Relaxed structures from a DFT study of an adlayer of Cp on Ni(111)

They can include metastable forms and reference structures, such as a clean host or a free molecule. Learned potentials proposed many of the starting structures, and made any amorphous part.

A slab (C15H15Ni100, net moment 60.2 μB), relaxed in rev-vdW-DF2 with the first 50 atoms held:
130
Lattice="12.3637 0 0 -6.1818 10.7072 0 0 0 25" pbc="T T F"
Ni 0 0 6
Ni 2.473 0 6
Ni 4.946 0 6
Ni 7.418 0 6
Ni 9.891 0 6
Ni -1.236 2.141 6
Ni 1.236 2.141 6
Ni 3.709 2.141 6
Ni 6.182 2.141 6
Ni 8.655 2.141 6
Ni -2.473 4.283 6
Ni 0 4.283 6
Ni 2.473 4.283 6
Ni 4.946 4.283 6
Ni 7.418 4.283 6
Ni -3.709 6.424 6
Ni -1.236 6.424 6
Ni 1.236 6.424 6
Ni 3.709 6.424 6
Ni 6.182 6.424 6
Ni -4.946 8.566 6
Ni -2.473 8.566 6
Ni 0 8.566 6
Ni 2.473 8.566 6
Ni 4.946 8.566 6
Ni 0 1.428 8.019
Ni 2.473 1.428 8.019
Ni 4.946 1.428 8.019
Ni 7.418 1.428 8.019
Ni 9.891 1.428 8.019
Ni -1.236 3.569 8.019
Ni 1.236 3.569 8.019
Ni 3.709 3.569 8.019
Ni 6.182 3.569 8.019
Ni 8.655 3.569 8.019
Ni -2.473 5.71 8.019
Ni 0 5.71 8.019
Ni 2.473 5.71 8.019
Ni 4.946 5.71 8.019
Ni 7.418 5.71 8.019
Ni -3.709 7.852 8.019
Ni -1.236 7.852 8.019
Ni 1.236 7.852 8.019
Ni 3.709 7.852 8.019
Ni 6.182 7.852 8.019
Ni -4.946 9.993 8.019
Ni -2.473 9.993 8.019
Ni 0 9.993 8.019
Ni 2.473 9.993 8.019
Ni 4.946 9.993 8.019
Ni 1.249 0.704 10.036
Ni 6.164 0.705 10.038
Ni 8.654 0.715 10.008
Ni 11.127 0.727 10.014
Ni 2.481 2.848 10.026
Ni 7.407 2.849 10.014
Ni 0.004 2.866 10.037
Ni 4.934 2.855 10.037
Ni 9.891 2.876 10.039
Ni 1.225 4.993 10.026
Ni 3.711 5.009 10.026
Ni 6.183 5.014 10.036
Ni 8.673 4.99 10.035
Ni -2.458 7.145 10.047
Ni -0.015 7.132 10.036
Ni 2.478 7.13 10.038
Ni 7.415 7.123 10.047
Ni -3.723 9.29 10.047
Ni -1.24 9.3 10.035
Ni 1.246 9.274 10.014
Ni 3.726 9.269 10.039
Ni 6.166 9.268 10.035
Ni 3.705 0.71 10.058
Ni -1.239 5.002 10.058
Ni 4.95 7.138 10.059
Ni 7.446 0.001 12.001
Ni 9.874 0.029 12.002
Ni 12.329 0.02 11.983
Ni 1.22 2.14 11.999
Ni 6.199 2.142 12.013
Ni 8.636 2.118 12.002
Ni 11.112 2.126 12.013
Ni 7.416 4.246 11.983
Ni 2.472 4.285 11.982
Ni 4.952 4.274 12
Ni -3.69 6.418 11.997
Ni 1.239 6.439 12.001
Ni -2.479 8.588 11.998
Ni 0.031 8.586 11.983
Ni 2.462 8.586 12.012
Ni 7.399 8.553 11.999
Ni 3.704 2.175 12.107
Ni 0.028 4.27 12.106
Ni 3.681 6.409 12.108
Ni 9.861 4.246 12.164
Ni 6.215 6.386 12.167
Ni -1.221 6.475 12.167
Ni 4.922 8.612 12.163
Ni -3.763 10.699 12.168
Ni -1.19 10.704 12.163
C 3.683 1.751 14.048
C -0.329 4.492 14.048
C 4.063 6.609 14.049
C 2.522 0.854 14.064
C 4.876 0.899 14.057
C -1.667 3.895 14.061
C -2.648 4.952 14.082
C -0.514 5.947 14.062
C 5.418 6.045 14.062
C -1.928 6.234 14.08
C 6.37 7.13 14.076
C 4.211 8.067 14.061
C 5.616 8.392 14.078
C -3.19 10.196 14.078
C -1.72 10.225 14.079
H 1.541 1.165 14.43
H 5.849 1.249 14.409
H 10.505 2.879 14.413
H 5.633 5.039 14.428
H 0.253 6.636 14.425
H 3.426 8.739 14.414
H 8.707 4.835 14.483
H 7.379 7.046 14.483
H -2.357 7.151 14.489
H 6.017 9.325 14.48
H -3.763 9.362 14.487
H -1.109 9.415 14.481
H 3.665 2.718 14.559
H 0.517 4.017 14.555
H 3.232 6.113 14.561

A slab (C15H15Ni100, net moment 60.3 μB), relaxed in rev-vdW-DF2 with the first 50 atoms held:
130
Lattice="12.3637 0 0 -6.1818 10.7072 0 0 0 25" pbc="T T F"
Ni 0 0 6
Ni 2.473 0 6
Ni 4.946 0 6
Ni 7.418 0 6
Ni 9.891 0 6
Ni -1.236 2.141 6
Ni 1.236 2.141 6
Ni 3.709 2.141 6
Ni 6.182 2.141 6
Ni 8.655 2.141 6
Ni -2.473 4.283 6
Ni 0 4.283 6
Ni 2.473 4.283 6
Ni 4.946 4.283 6
Ni 7.418 4.283 6
Ni -3.709 6.424 6
Ni -1.236 6.424 6
Ni 1.236 6.424 6
Ni 3.709 6.424 6
Ni 6.182 6.424 6
Ni -4.946 8.566 6
Ni -2.473 8.566 6
Ni 0 8.566 6
Ni 2.473 8.566 6
Ni 4.946 8.566 6
Ni 0 1.428 8.019
Ni 2.473 1.428 8.019
Ni 4.946 1.428 8.019
Ni 7.418 1.428 8.019
Ni 9.891 1.428 8.019
Ni -1.236 3.569 8.019
Ni 1.236 3.569 8.019
Ni 3.709 3.569 8.019
Ni 6.182 3.569 8.019
Ni 8.655 3.569 8.019
Ni -2.473 5.71 8.019
Ni 0 5.71 8.019
Ni 2.473 5.71 8.019
Ni 4.946 5.71 8.019
Ni 7.418 5.71 8.019
Ni -3.709 7.852 8.019
Ni -1.236 7.852 8.019
Ni 1.236 7.852 8.019
Ni 3.709 7.852 8.019
Ni 6.182 7.852 8.019
Ni -4.946 9.993 8.019
Ni -2.473 9.993 8.019
Ni 0 9.993 8.019
Ni 2.473 9.993 8.019
Ni 4.946 9.993 8.019
Ni 1.249 0.701 10.031
Ni 6.164 0.707 10.04
Ni 8.655 0.717 10.011
Ni 11.127 0.728 10.016
Ni 2.483 2.847 10.023
Ni 0.005 2.866 10.04
Ni 4.936 2.856 10.038
Ni 7.41 2.852 10.017
Ni 9.893 2.874 10.034
Ni 1.22 4.989 10.037
Ni 3.711 5.008 10.025
Ni 6.183 5.014 10.038
Ni 8.669 4.995 10.025
Ni -2.457 7.146 10.048
Ni -0.016 7.132 10.037
Ni 2.471 7.127 10.043
Ni 7.407 7.126 10.042
Ni -3.724 9.289 10.046
Ni -1.24 9.301 10.035
Ni 1.245 9.276 10.015
Ni 3.723 9.27 10.041
Ni 6.162 9.268 10.034
Ni 3.706 0.709 10.059
Ni -1.233 5.002 10.057
Ni 4.946 7.138 10.058
Ni 7.45 0.006 12.003
Ni 9.877 0.034 12.004
Ni 12.33 0.017 11.983
Ni 1.235 2.124 11.988
Ni 6.208 2.147 12.012
Ni 8.649 2.135 12.01
Ni 11.118 2.129 12.018
Ni 2.484 4.277 11.977
Ni 4.957 4.275 12.004
Ni 7.429 4.257 11.989
Ni -3.704 6.429 11.986
Ni 1.225 6.434 12.013
Ni -2.484 8.591 12.002
Ni 0.028 8.588 11.981
Ni 2.459 8.587 12.012
Ni 7.396 8.557 11.997
Ni 3.713 2.171 12.109
Ni 0.029 4.243 12.143
Ni 9.863 4.279 12.114
Ni 3.675 6.41 12.102
Ni 6.21 6.387 12.168
Ni -1.241 6.478 12.172
Ni 4.921 8.612 12.168
Ni -3.761 10.697 12.167
Ni -1.185 10.706 12.165
C 3.69 1.738 14.049
C -0.894 3.872 14.034
C 4.023 6.625 14.044
C 2.525 0.847 14.063
C 4.88 0.88 14.062
C -2.164 4.6 14.052
C 0.192 4.825 14.067
C -1.832 6.03 14.084
C 5.364 6.029 14.056
C -0.396 6.171 14.073
C 6.342 7.09 14.083
C 4.206 8.079 14.063
C 5.618 8.37 14.086
C -3.194 10.186 14.076
C -1.724 10.209 14.079
H 1.546 1.162 14.431
H 5.853 1.225 14.417
H -0.809 2.836 14.372
H 5.557 5.015 14.414
H 3.437 8.768 14.419
H 1.182 4.609 14.472
H -2.512 6.786 14.483
H 0.136 7.043 14.459
H 7.346 6.976 14.495
H 6.04 9.292 14.488
H -3.769 9.353 14.484
H -1.12 9.393 14.481
H 3.676 2.704 14.565
H 9.317 4.2 14.559
H 3.183 6.15 14.56

A slab (C15H15Ni100, net moment 60.2 μB), relaxed in rev-vdW-DF2 with the first 50 atoms held:
130
Lattice="12.3637 0 0 -6.1818 10.7072 0 0 0 25" pbc="T T F"
Ni 0 0 6
Ni 2.473 0 6
Ni 4.946 0 6
Ni 7.418 0 6
Ni 9.891 0 6
Ni -1.236 2.141 6
Ni 1.236 2.141 6
Ni 3.709 2.141 6
Ni 6.182 2.141 6
Ni 8.655 2.141 6
Ni -2.473 4.283 6
Ni 0 4.283 6
Ni 2.473 4.283 6
Ni 4.946 4.283 6
Ni 7.418 4.283 6
Ni -3.709 6.424 6
Ni -1.236 6.424 6
Ni 1.236 6.424 6
Ni 3.709 6.424 6
Ni 6.182 6.424 6
Ni -4.946 8.566 6
Ni -2.473 8.566 6
Ni 0 8.566 6
Ni 2.473 8.566 6
Ni 4.946 8.566 6
Ni 0 1.428 8.019
Ni 2.473 1.428 8.019
Ni 4.946 1.428 8.019
Ni 7.418 1.428 8.019
Ni 9.891 1.428 8.019
Ni -1.236 3.569 8.019
Ni 1.236 3.569 8.019
Ni 3.709 3.569 8.019
Ni 6.182 3.569 8.019
Ni 8.655 3.569 8.019
Ni -2.473 5.71 8.019
Ni 0 5.71 8.019
Ni 2.473 5.71 8.019
Ni 4.946 5.71 8.019
Ni 7.418 5.71 8.019
Ni -3.709 7.852 8.019
Ni -1.236 7.852 8.019
Ni 1.236 7.852 8.019
Ni 3.709 7.852 8.019
Ni 6.182 7.852 8.019
Ni -4.946 9.993 8.019
Ni -2.473 9.993 8.019
Ni 0 9.993 8.019
Ni 2.473 9.993 8.019
Ni 4.946 9.993 8.019
Ni 1.249 0.704 10.038
Ni 6.164 0.708 10.034
Ni 8.651 0.714 10.011
Ni 11.125 0.725 10.015
Ni 2.486 2.846 10.036
Ni 7.405 2.849 10.016
Ni 0.01 2.861 10.042
Ni 4.932 2.856 10.039
Ni 9.891 2.874 10.041
Ni 1.225 4.994 10.025
Ni 3.71 5.013 10.023
Ni 6.185 5.016 10.032
Ni 8.674 4.988 10.034
Ni -2.458 7.137 10.041
Ni -0.015 7.132 10.036
Ni 2.476 7.132 10.039
Ni 7.415 7.123 10.046
Ni -3.725 9.29 10.048
Ni -1.243 9.294 10.024
Ni 1.242 9.276 10.016
Ni 3.722 9.27 10.039
Ni 6.165 9.267 10.035
Ni 3.702 0.716 10.057
Ni -1.238 4.999 10.058
Ni 4.95 7.14 10.059
Ni 7.424 0.005 12.009
Ni 9.866 0.031 12.003
Ni 12.328 0.017 11.982
Ni 1.23 2.131 12.011
Ni 6.193 2.147 12.018
Ni 8.629 2.118 12.004
Ni 11.112 2.124 12.011
Ni 2.471 4.299 11.976
Ni 4.957 4.296 11.988
Ni 7.416 4.25 11.982
Ni -3.692 6.414 11.995
Ni 1.235 6.443 12.005
Ni 7.399 8.549 12.003
Ni -2.483 8.572 11.987
Ni 0.014 8.592 11.988
Ni 2.451 8.592 12.013
Ni 3.725 2.19 12.144
Ni 0.026 4.263 12.103
Ni 3.68 6.416 12.11
Ni -1.221 10.689 12.115
Ni 9.859 4.245 12.169
Ni 6.214 6.392 12.168
Ni -1.22 6.471 12.164
Ni 4.916 8.617 12.161
Ni -3.755 10.682 12.172
C 4.502 1.584 14.037
C -0.342 4.444 14.045
C 4.075 6.604 14.049
C 4.519 0.121 14.053
C 2.268 0.848 14.072
C 3.131 2.037 14.066
C -1.702 3.896 14.067
C -2.642 4.989 14.086
C -0.473 5.904 14.052
C 5.44 6.063 14.066
C -1.876 6.244 14.082
C 6.374 7.163 14.074
C 4.2 8.065 14.058
C 5.599 8.413 14.076
C -3.064 10.389 14.083
H 5.351 2.182 14.376
H 10.433 2.891 14.427
H 5.672 5.064 14.44
H 0.319 6.568 14.406
H 3.403 8.724 14.408
H 1.247 0.864 14.459
H 2.815 3 14.472
H 8.709 4.91 14.484
H 7.386 7.1 14.48
H -2.264 7.177 14.495
H 5.987 9.35 14.481
H -3.37 9.419 14.482
H 0.483 3.941 14.557
H 3.254 6.098 14.566
H -0.871 10.268 14.559

A slab (C15H15Ni100, net moment 60.3 μB), relaxed in rev-vdW-DF2 with the first 50 atoms held:
130
Lattice="12.3637 0 0 -6.1818 10.7072 0 0 0 25" pbc="T T F"
Ni 0 0 6
Ni 2.473 0 6
Ni 4.946 0 6
Ni 7.418 0 6
Ni 9.891 0 6
Ni -1.236 2.141 6
Ni 1.236 2.141 6
Ni 3.709 2.141 6
Ni 6.182 2.141 6
Ni 8.655 2.141 6
Ni -2.473 4.283 6
Ni 0 4.283 6
Ni 2.473 4.283 6
Ni 4.946 4.283 6
Ni 7.418 4.283 6
Ni -3.709 6.424 6
Ni -1.236 6.424 6
Ni 1.236 6.424 6
Ni 3.709 6.424 6
Ni 6.182 6.424 6
Ni -4.946 8.566 6
Ni -2.473 8.566 6
Ni 0 8.566 6
Ni 2.473 8.566 6
Ni 4.946 8.566 6
Ni 0 1.428 8.019
Ni 2.473 1.428 8.019
Ni 4.946 1.428 8.019
Ni 7.418 1.428 8.019
Ni 9.891 1.428 8.019
Ni -1.236 3.569 8.019
Ni 1.236 3.569 8.019
Ni 3.709 3.569 8.019
Ni 6.182 3.569 8.019
Ni 8.655 3.569 8.019
Ni -2.473 5.71 8.019
Ni 0 5.71 8.019
Ni 2.473 5.71 8.019
Ni 4.946 5.71 8.019
Ni 7.418 5.71 8.019
Ni -3.709 7.852 8.019
Ni -1.236 7.852 8.019
Ni 1.236 7.852 8.019
Ni 3.709 7.852 8.019
Ni 6.182 7.852 8.019
Ni -4.946 9.993 8.019
Ni -2.473 9.993 8.019
Ni 0 9.993 8.019
Ni 2.473 9.993 8.019
Ni 4.946 9.993 8.019
Ni 1.251 0.702 10.035
Ni 3.691 0.704 10.039
Ni 6.17 0.708 10.014
Ni 8.657 0.734 10.035
Ni 11.139 0.724 10.048
Ni -0.015 2.844 10.037
Ni 7.434 2.847 10.037
Ni 2.472 2.868 10.015
Ni 4.944 2.856 10.008
Ni -1.246 4.989 10.025
Ni 1.23 5.006 10.036
Ni 3.707 5.018 10.039
Ni 6.191 4.991 10.015
Ni 8.664 4.996 10.038
Ni 0.009 7.136 10.025
Ni 4.925 7.131 10.035
Ni -2.476 7.15 10.026
Ni 7.415 7.154 10.036
Ni -1.244 9.271 10.038
Ni 1.25 9.274 10.036
Ni 3.692 9.286 10.047
Ni 6.183 9.264 10.046
Ni 9.893 2.851 10.058
Ni 2.474 7.144 10.058
Ni -3.716 9.279 10.059
Ni 4.951 0.021 12.012
Ni 7.384 0.021 11.984
Ni 9.893 0.021 12
Ni 6.148 2.142 12.001
Ni 1.266 2.162 11.984
Ni 3.72 2.17 12.002
Ni 0.01 4.28 11.998
Ni 2.481 4.269 12.013
Ni 4.958 4.26 12.002
Ni 7.395 4.283 12.015
Ni -1.24 6.425 11.981
Ni 6.179 6.388 11.983
Ni 8.642 6.416 12.001
Ni -0.007 8.581 12.001
Ni 4.924 8.56 11.997
Ni -6.167 10.694 11.998
Ni -2.47 4.316 12.107
Ni 1.203 6.409 12.102
Ni -2.448 8.55 12.108
Ni 2.49 0.046 12.164
Ni -1.189 2.131 12.171
Ni 8.602 2.14 12.158
Ni 3.734 6.389 12.167
Ni 7.382 8.527 12.166
Ni 2.452 8.616 12.167
C 9.938 3.893 14.048
C 1.548 6.619 14.044
C -2.824 8.757 14.049
C 10.572 1.615 14.079
C 9.103 1.681 14.078
C -1.287 2.967 14.069
C 8.725 3.073 14.051
C 2.891 6.032 14.059
C 3.863 7.097 14.085
C 1.721 8.075 14.058
C -4.172 8.182 14.062
C 3.133 8.374 14.083
C -5.135 9.258 14.078
C -2.984 10.214 14.063
C -4.391 10.526 14.081
H 3.978 0.184 14.417
H -0.301 3.253 14.442
H 7.758 3.448 14.396
H 3.089 5.018 14.413
H 7.984 7.172 14.424
H 0.947 8.758 14.417
H 1.382 0.749 14.48
H 11.123 0.765 14.485
H 8.471 0.889 14.483
H 4.871 6.988 14.489
H 6.221 9.165 14.486
H 3.551 9.293 14.497
H -2.385 4.861 14.558
H 0.706 6.138 14.552
H -1.988 8.267 14.558

A slab (C20H20Ni100, net moment 59.4 μB), relaxed in rev-vdW-DF2 with the first 50 atoms held:
140
Lattice="12.3637 0 0 -6.1818 10.7072 0 0 0 25" pbc="T T F"
Ni 0 0 6
Ni 2.473 0 6
Ni 4.946 0 6
Ni 7.418 0 6
Ni 9.891 0 6
Ni -1.236 2.141 6
Ni 1.236 2.141 6
Ni 3.709 2.141 6
Ni 6.182 2.141 6
Ni 8.655 2.141 6
Ni -2.473 4.283 6
Ni 0 4.283 6
Ni 2.473 4.283 6
Ni 4.946 4.283 6
Ni 7.418 4.283 6
Ni -3.709 6.424 6
Ni -1.236 6.424 6
Ni 1.236 6.424 6
Ni 3.709 6.424 6
Ni 6.182 6.424 6
Ni -4.946 8.566 6
Ni -2.473 8.566 6
Ni 0 8.566 6
Ni 2.473 8.566 6
Ni 4.946 8.566 6
Ni 0 1.428 8.019
Ni 2.473 1.428 8.019
Ni 4.946 1.428 8.019
Ni 7.418 1.428 8.019
Ni 9.891 1.428 8.019
Ni -1.236 3.569 8.019
Ni 1.236 3.569 8.019
Ni 3.709 3.569 8.019
Ni 6.182 3.569 8.019
Ni 8.655 3.569 8.019
Ni -2.473 5.71 8.019
Ni 0 5.71 8.019
Ni 2.473 5.71 8.019
Ni 4.946 5.71 8.019
Ni 7.418 5.71 8.019
Ni -3.709 7.852 8.019
Ni -1.236 7.852 8.019
Ni 1.236 7.852 8.019
Ni 3.709 7.852 8.019
Ni 6.182 7.852 8.019
Ni -4.946 9.993 8.019
Ni -2.473 9.993 8.019
Ni 0 9.993 8.019
Ni 2.473 9.993 8.019
Ni 4.946 9.993 8.019
Ni 1.248 0.706 10.04
Ni 6.177 0.709 10.029
Ni 8.667 0.719 10.043
Ni 2.483 2.846 10.037
Ni 4.934 2.844 10.027
Ni 9.895 2.848 10.043
Ni 7.422 2.865 10.045
Ni -1.227 5.008 10.05
Ni 1.226 5.003 10.032
Ni 3.707 4.993 9.988
Ni 6.19 5.012 10.022
Ni 8.662 5.014 10.038
Ni -0.001 7.125 10.047
Ni 2.464 7.142 9.998
Ni 4.961 7.144 10.004
Ni -1.241 9.28 10.036
Ni 1.221 9.279 10.015
Ni 3.713 9.298 10.031
Ni 6.195 9.283 10.027
Ni 3.708 0.712 10.052
Ni 11.117 0.725 10.056
Ni -0.009 2.859 10.069
Ni -2.475 7.128 10.077
Ni 7.422 7.137 10.051
Ni -3.719 9.286 10.052
Ni 3.712 6.43 11.936
Ni 12.356 0.001 11.992
Ni 1.245 2.15 11.991
Ni 6.181 2.164 11.995
Ni -2.465 4.287 11.979
Ni 2.494 4.298 11.982
Ni 4.938 4.293 11.962
Ni 7.413 4.305 12.023
Ni -2.484 8.576 11.988
Ni 0.003 8.552 12.031
Ni 2.483 8.56 11.965
Ni 4.927 8.557 11.979
Ni 1.235 10.693 11.992
Ni 8.617 2.159 12.093
Ni 0.032 4.296 12.119
Ni 1.331 6.435 12.101
Ni 6.093 6.416 12.113
Ni 7.39 8.566 12.114
Ni -1.195 10.703 12.094
Ni 2.461 0.001 12.15
Ni -1.228 2.163 12.162
Ni 3.722 2.205 12.164
Ni -3.708 6.423 12.169
Ni -1.228 6.437 12.165
Ni 3.692 10.659 12.167
C 4.832 0.381 14.031
C 8.824 1.808 14.037
C 10.114 2.492 14.03
C 0.19 4.869 14.045
C 1.421 5.662 14.023
C 7.845 5.717 14.024
C 6.381 5.812 14.029
C 1.078 7.062 14.014
C -0.385 7.174 14.011
C 6.022 7.208 14.029
C 7.244 8.016 14.042
C -2.623 10.372 14.006
C 10.537 0.183 14.095
C 9.108 0.37 14.065
C 2.475 0.626 14.066
C 11.17 1.506 14.08
C 4.512 1.813 14.061
C 3.078 1.964 14.092
C -0.923 5.826 14.067
C -3.996 7.07 14.066
H 2.391 5.279 14.35
H 5.211 2.566 14.428
H 10.233 3.513 14.39
H 8.366 4.857 14.45
H 5.731 5.012 14.386
H 5.049 7.581 14.358
H 1.738 7.856 14.367
H -0.893 8.039 14.443
H -2.721 9.351 14.373
H 2.207 10.339 14.425
H 1.511 0.412 14.53
H -0.213 1.694 14.521
H 7.944 2.229 14.534
H 2.565 2.838 14.496
H -1.873 5.587 14.542
H -3.045 7.322 14.534
H 4.848 10.002 14.494
H -0.464 10.687 14.533
H 0.142 3.927 14.601
H -5.079 8.957 14.601

A slab (C20H20Ni100, net moment 59.2 μB), relaxed in rev-vdW-DF2 with the first 50 atoms held:
140
Lattice="12.3637 0 0 -6.1818 10.7072 0 0 0 25" pbc="T T F"
Ni 0 0 6
Ni 2.473 0 6
Ni 4.946 0 6
Ni 7.418 0 6
Ni 9.891 0 6
Ni -1.236 2.141 6
Ni 1.236 2.141 6
Ni 3.709 2.141 6
Ni 6.182 2.141 6
Ni 8.655 2.141 6
Ni -2.473 4.283 6
Ni 0 4.283 6
Ni 2.473 4.283 6
Ni 4.946 4.283 6
Ni 7.418 4.283 6
Ni -3.709 6.424 6
Ni -1.236 6.424 6
Ni 1.236 6.424 6
Ni 3.709 6.424 6
Ni 6.182 6.424 6
Ni -4.946 8.566 6
Ni -2.473 8.566 6
Ni 0 8.566 6
Ni 2.473 8.566 6
Ni 4.946 8.566 6
Ni 0 1.428 8.019
Ni 2.473 1.428 8.019
Ni 4.946 1.428 8.019
Ni 7.418 1.428 8.019
Ni 9.891 1.428 8.019
Ni -1.236 3.569 8.019
Ni 1.236 3.569 8.019
Ni 3.709 3.569 8.019
Ni 6.182 3.569 8.019
Ni 8.655 3.569 8.019
Ni -2.473 5.71 8.019
Ni 0 5.71 8.019
Ni 2.473 5.71 8.019
Ni 4.946 5.71 8.019
Ni 7.418 5.71 8.019
Ni -3.709 7.852 8.019
Ni -1.236 7.852 8.019
Ni 1.236 7.852 8.019
Ni 3.709 7.852 8.019
Ni 6.182 7.852 8.019
Ni -4.946 9.993 8.019
Ni -2.473 9.993 8.019
Ni 0 9.993 8.019
Ni 2.473 9.993 8.019
Ni 4.946 9.993 8.019
Ni 1.231 0.696 10.041
Ni 6.2 0.7 10.026
Ni -0.012 2.847 10.032
Ni 7.438 2.848 10.016
Ni 2.471 2.863 10.035
Ni 4.946 2.86 10.025
Ni 9.899 2.865 10.043
Ni -1.237 4.989 10.028
Ni 6.164 4.986 10.023
Ni 8.656 4.997 9.996
Ni -2.471 7.147 9.994
Ni 4.919 7.134 10.027
Ni 0.009 7.153 10.039
Ni 7.398 7.154 10.012
Ni -3.725 9.285 10.036
Ni -1.225 9.274 10.039
Ni 3.696 9.274 10.03
Ni 3.713 0.717 10.053
Ni 8.653 0.725 10.053
Ni 11.137 0.711 10.066
Ni 1.225 4.979 10.064
Ni 3.698 4.985 10.055
Ni 2.478 7.132 10.055
Ni 1.238 9.281 10.056
Ni 6.185 9.284 10.056
Ni 8.629 6.446 11.938
Ni 4.964 0.007 12.007
Ni 1.234 2.123 11.966
Ni 6.213 2.14 11.96
Ni 3.73 2.154 12.033
Ni 7.421 4.301 11.968
Ni -1.255 6.44 11.977
Ni 1.201 6.401 11.995
Ni 6.181 6.414 11.968
Ni 4.934 8.55 11.996
Ni -2.489 8.554 11.988
Ni 3.705 10.697 11.986
Ni 2.51 0.014 12.092
Ni 7.444 0.046 12.141
Ni 11.117 2.11 12.11
Ni 8.678 2.194 12.134
Ni -0.068 4.236 12.103
Ni 5.012 4.25 12.129
Ni 2.406 4.268 12.144
Ni -2.53 4.396 12.089
Ni 3.727 6.401 12.135
Ni 2.476 8.536 12.113
Ni 7.429 8.511 12.142
Ni -0.045 8.536 12.165
Ni 6.178 10.693 12.182
C 10.65 2.309 14.031
C 9.232 2.706 14.028
C -0.884 3.522 13.974
C 4.383 3.474 14.004
C 2.921 3.624 14.018
C 9.208 4.166 14.023
C -1.804 4.662 13.997
C 2.625 5.041 14.046
C 2.004 8.727 14.043
C -4.104 8.937 14.037
C 1.945 10.189 14.027
C -3.943 10.395 14.035
C 0.56 10.605 14.044
C 0.892 0.259 14.058
C 4.966 4.795 14.06
C 3.887 5.79 14.05
C 0.616 8.25 14.077
C 6.852 8.627 14.08
C -0.267 9.391 14.057
C 6.108 9.891 14.083
H 8.349 4.759 14.347
H -1.516 5.665 14.321
H 8.95 0.092 14.398
H 0.699 1.259 14.444
H 4.884 2.584 14.39
H 2.267 2.856 14.434
H 1.697 5.455 14.444
H -3.327 8.246 14.37
H 6.396 0.849 14.453
H 0.09 3.561 14.473
H 5.956 5.003 14.471
H 0.333 7.277 14.483
H 6.441 7.694 14.468
H -1.281 9.376 14.457
H 5.103 9.969 14.502
H 3.073 0.176 14.55
H 10.971 1.419 14.574
H 8.479 2.146 14.593
H 4.001 6.721 14.613
H 2.792 8.213 14.597

A slab (C20H20Ni100, net moment 59.1 μB), relaxed in rev-vdW-DF2 with the first 50 atoms held:
140
Lattice="12.3637 0 0 -6.1818 10.7072 0 0 0 25" pbc="T T F"
Ni 0 0 6
Ni 2.473 0 6
Ni 4.946 0 6
Ni 7.418 0 6
Ni 9.891 0 6
Ni -1.236 2.141 6
Ni 1.236 2.141 6
Ni 3.709 2.141 6
Ni 6.182 2.141 6
Ni 8.655 2.141 6
Ni -2.473 4.283 6
Ni 0 4.283 6
Ni 2.473 4.283 6
Ni 4.946 4.283 6
Ni 7.418 4.283 6
Ni -3.709 6.424 6
Ni -1.236 6.424 6
Ni 1.236 6.424 6
Ni 3.709 6.424 6
Ni 6.182 6.424 6
Ni -4.946 8.566 6
Ni -2.473 8.566 6
Ni 0 8.566 6
Ni 2.473 8.566 6
Ni 4.946 8.566 6
Ni 0 1.428 8.019
Ni 2.473 1.428 8.019
Ni 4.946 1.428 8.019
Ni 7.418 1.428 8.019
Ni 9.891 1.428 8.019
Ni -1.236 3.569 8.019
Ni 1.236 3.569 8.019
Ni 3.709 3.569 8.019
Ni 6.182 3.569 8.019
Ni 8.655 3.569 8.019
Ni -2.473 5.71 8.019
Ni 0 5.71 8.019
Ni 2.473 5.71 8.019
Ni 4.946 5.71 8.019
Ni 7.418 5.71 8.019
Ni -3.709 7.852 8.019
Ni -1.236 7.852 8.019
Ni 1.236 7.852 8.019
Ni 3.709 7.852 8.019
Ni 6.182 7.852 8.019
Ni -4.946 9.993 8.019
Ni -2.473 9.993 8.019
Ni 0 9.993 8.019
Ni 2.473 9.993 8.019
Ni 4.946 9.993 8.019
Ni 1.227 0.731 10.002
Ni 3.71 0.737 10.015
Ni 6.184 0.735 10.038
Ni 8.654 0.716 10.047
Ni 11.106 0.701 9.997
Ni 0.008 2.854 10.018
Ni 9.874 2.856 10.016
Ni -1.233 4.991 10.047
Ni 1.252 4.991 10.035
Ni 6.187 4.988 10.025
Ni 8.656 5.01 10.049
Ni -0.004 7.138 10.032
Ni 2.487 7.145 10.042
Ni 4.946 7.144 10.045
Ni 7.444 7.126 10.027
Ni -2.46 7.151 10.048
Ni -3.704 9.287 10.009
Ni -1.238 9.276 10.037
Ni 3.7 9.26 10.046
Ni 6.176 9.262 10.012
Ni 4.949 2.844 10.07
Ni 2.47 2.862 10.052
Ni 7.419 2.856 10.051
Ni 3.7 5.002 10.071
Ni 1.223 9.27 10.07
Ni 6.175 10.696 11.945
Ni 2.433 0.03 11.952
Ni 4.93 0.028 11.975
Ni 11.117 2.112 11.951
Ni 0.015 4.259 12.021
Ni 4.955 4.302 11.993
Ni 9.906 4.251 12.013
Ni 1.236 6.42 11.97
Ni 6.218 6.432 11.983
Ni -4.946 8.583 11.973
Ni 1.199 10.703 12.001
Ni 3.721 10.676 12.03
Ni 1.159 2.084 12.117
Ni 3.676 2.129 12.126
Ni 8.706 2.113 12.113
Ni 7.417 4.325 12.083
Ni -3.646 6.444 12.136
Ni -1.208 6.371 12.089
Ni 3.752 6.445 12.134
Ni -0.071 8.537 12.136
Ni 2.406 8.559 12.129
Ni 5.001 8.592 12.129
Ni -2.533 8.672 12.103
Ni 6.167 2.139 12.197
Ni 2.48 4.303 12.163
C 1.687 1.679 14.043
C 3.055 2.203 14.042
C 0.761 2.785 14.019
C 8.664 3.273 13.976
C 1.538 4.031 14.022
C 7.375 3.968 14.027
C -1.336 6.701 14.031
C -2.806 6.804 14.004
C 2.712 7.586 14.02
C -0.772 8.063 14.017
C -3.129 8.23 14.021
C -1.904 8.988 14.029
C 2.834 9.029 14.031
C 4.267 9.349 14.018
C 6.972 1.64 14.091
C 8.424 1.848 14.061
C 6.339 2.936 14.089
C 2.94 3.666 14.052
C 4.049 6.997 14.053
C 5.003 8.107 14.073
H 9.602 3.739 14.297
H -4.093 8.627 14.348
H 1.43 0.679 14.399
H -0.269 2.723 14.376
H 1.834 7.053 14.384
H -1.829 10.027 14.356
H 4.674 10.292 14.392
H 6.511 0.74 14.502
H 9.135 1.143 14.492
H 5.365 3.131 14.529
H 3.706 4.3 14.492
H 7.241 4.926 14.537
H 1.155 4.954 14.459
H -3.421 6.075 14.541
H 6.008 8.012 14.489
H 2.085 9.696 14.461
H 3.846 1.683 14.594
H -0.843 5.885 14.567
H 4.267 6.076 14.597
H 0.148 8.3 14.563
